Relaxed structures: In0.625Ga0.375As/In0.625Al0.375As on In0.5Al0.5As(001)

Each layer is strained to the substrate's lattice, and an alloy is one quasirandom cell.

Bulk In0.625Ga0.375As, strained in its (001) plane (In0.625Ga0.375As), relaxed in r2SCAN+rVV10:
{"group": "Pm", "cell": {"a": 8.31, "b": 8.31, "c": 11.95, "beta": 90.0}, "sites": [["As", "1a", 0.2497, 0, 0.1875], ["As", "1a", 0.2623, 0, 0.6827], ["As", "1a", 0.7372, 0, 0.6966], ["As", "1a", 0.7502, 0, 0.1923], ["As", "1b", 0.2491, 0.5, 0.6736], ["As", "1b", 0.2638, 0.5, 0.1772], ["As", "1b", 0.7377, 0.5, 0.182], ["As", "1b", 0.7492, 0.5, 0.6874], ["As", "2c", 0.5017, 0.2498, 0.4544], ["As", "2c", 0.5113, 0.2624, 0.9352], ["As", "2c", 0.9881, 0.2498, 0.9254], ["As", "2c", 0.9992, 0.263, 0.4448], ["Ga", "1a", 0.5044, 0, 0.5684], ["Ga", "1b", 0.5033, 0.5, 0.5672], ["Ga", "1b", 0.5053, 0.5, 0.0574], ["Ga", "1b", 0.9954, 0.5, 0.5661], ["Ga", "2c", 0.7452, 0.2542, 0.8084], ["In", "1a", 0.504, 0, 0.0584], ["In", "1a", 0.9952, 0, 0.5669], ["In", "1a", 0.9958, 0, 0.0578], ["In", "1b", 0.9967, 0.5, 0.0574], ["In", "2c", 0.254, 0.2546, 0.8083], ["In", "2c", 0.2552, 0.2548, 0.3164], ["In", "2c", 0.7457, 0.2548, 0.3175]]}

Bulk In0.625Al0.375As, strained in its (001) plane (In0.625Al0.375As), relaxed in r2SCAN+rVV10:
{"group": "Pm", "cell": {"a": 8.31, "b": 8.31, "c": 11.946, "beta": 90.0}, "sites": [["Al", "1a", 0.5042, 0, 0.5675], ["Al", "1b", 0.5037, 0.5, 0.567], ["Al", "1b", 0.5037, 0.5, 0.0579], ["Al", "1b", 0.9956, 0.5, 0.5665], ["Al", "2c", 0.7459, 0.2539, 0.8082], ["As", "1a", 0.25, 0, 0.1875], ["As", "1a", 0.2625, 0, 0.6822], ["As", "1a", 0.736, 0, 0.6968], ["As", "1a", 0.7502, 0, 0.1918], ["As", "1b", 0.2496, 0.5, 0.6727], ["As", "1b", 0.2631, 0.5, 0.1778], ["As", "1b", 0.7368, 0.5, 0.1819], ["As", "1b", 0.7494, 0.5, 0.6875], ["As", "2c", 0.5015, 0.25, 0.4548], ["As", "2c", 0.5123, 0.2631, 0.9351], ["As", "2c", 0.9883, 0.25, 0.9254], ["As", "2c", 0.9991, 0.2632, 0.4452], ["In", "1a", 0.5037, 0, 0.0579], ["In", "1a", 0.9946, 0, 0.567], ["In", "1a", 0.9965, 0, 0.0578], ["In", "1b", 0.9966, 0.5, 0.0578], ["In", "2c", 0.2543, 0.2545, 0.8084], ["In", "2c", 0.2548, 0.2544, 0.3166], ["In", "2c", 0.7457, 0.2546, 0.3174]]}

A superlattice of the two layers (7 Al, 48 As, 7 Ga and 34 In atoms), relaxed in r2SCAN:
96
Lattice="8.3099 0 0 0 8.3099 0 0 0 35.8448" pbc="T T T"
In 0.022 0 0.765
In 4.133 0 0.814
In 0.023 4.155 0.81
Ga 4.137 4.155 0.777
As 6.119 4.155 2.201
As 6.246 0 2.316
As 2.197 4.155 2.264
As 2.063 0 2.38
In 6.196 2.116 3.817
In 6.196 6.194 3.817
In 2.121 2.115 3.888
In 2.121 6.195 3.888
As 8.282 2.187 5.361
As 8.282 6.123 5.361
As 4.192 2.074 5.477
As 4.192 6.236 5.477
Ga 4.203 0 6.823
In 8.262 0 6.801
Ga 4.193 4.155 6.807
Ga 8.263 4.155 6.795
As 2.07 4.155 8.054
As 2.181 0 8.162
As 6.229 4.155 8.232
As 6.128 0 8.341
In 2.109 2.115 9.654
Ga 6.196 2.113 9.653
In 2.109 6.195 9.654
Ga 6.196 6.197 9.653
As 8.207 2.067 11.038
As 8.207 6.243 11.038
As 4.255 2.188 11.147
As 4.255 6.122 11.147
In 4.198 0 12.585
In 8.258 0 12.621
Ga 4.211 4.155 12.602
In 8.273 4.155 12.582
As 2.181 4.155 13.979
As 2.091 0 14.103
As 6.144 4.155 14.088
As 6.208 0 14.214
In 2.121 2.118 15.616
In 2.121 6.192 15.616
In 6.191 2.118 15.703
In 6.191 6.192 15.703
As 0.028 2.101 17.158
As 0.028 6.209 17.158
As 4.126 2.174 17.284
As 4.126 6.136 17.284
In 0.023 0 18.691
In 4.134 0 18.737
In 0.022 4.155 18.742
Al 4.134 4.155 18.709
As 6.116 4.155 20.128
As 6.246 0 20.241
As 2.197 4.155 20.194
As 2.066 0 20.305
In 6.198 2.114 21.744
In 6.198 6.196 21.744
In 2.119 2.113 21.816
In 2.119 6.197 21.816
As 8.283 2.189 23.291
As 8.283 6.12 23.291
As 4.192 2.076 23.407
As 4.192 6.234 23.407
Al 4.199 0 24.734
In 8.255 0 24.726
Al 4.197 4.155 24.727
Al 8.266 4.155 24.723
As 2.075 4.155 25.962
As 2.181 0 26.076
As 6.231 4.155 26.153
As 6.115 0 26.265
In 2.115 2.115 27.573
Al 6.202 2.109 27.568
In 2.115 6.195 27.573
Al 6.202 6.201 27.568
As 8.21 2.068 28.952
As 8.21 6.242 28.952
As 4.265 2.194 29.063
As 4.265 6.116 29.063
In 4.196 0 30.495
In 8.266 0 30.536
Al 4.198 4.155 30.523
In 8.27 4.155 30.501
As 2.175 4.155 31.898
As 2.096 0 32.022
As 6.135 4.155 32
As 6.21 0 32.124
In 2.119 2.119 33.535
In 2.119 6.191 33.535
In 6.195 2.119 33.616
In 6.195 6.191 33.616
As 0.027 2.099 35.075
As 0.027 6.21 35.075
As 4.129 2.169 35.197
As 4.129 6.141 35.197
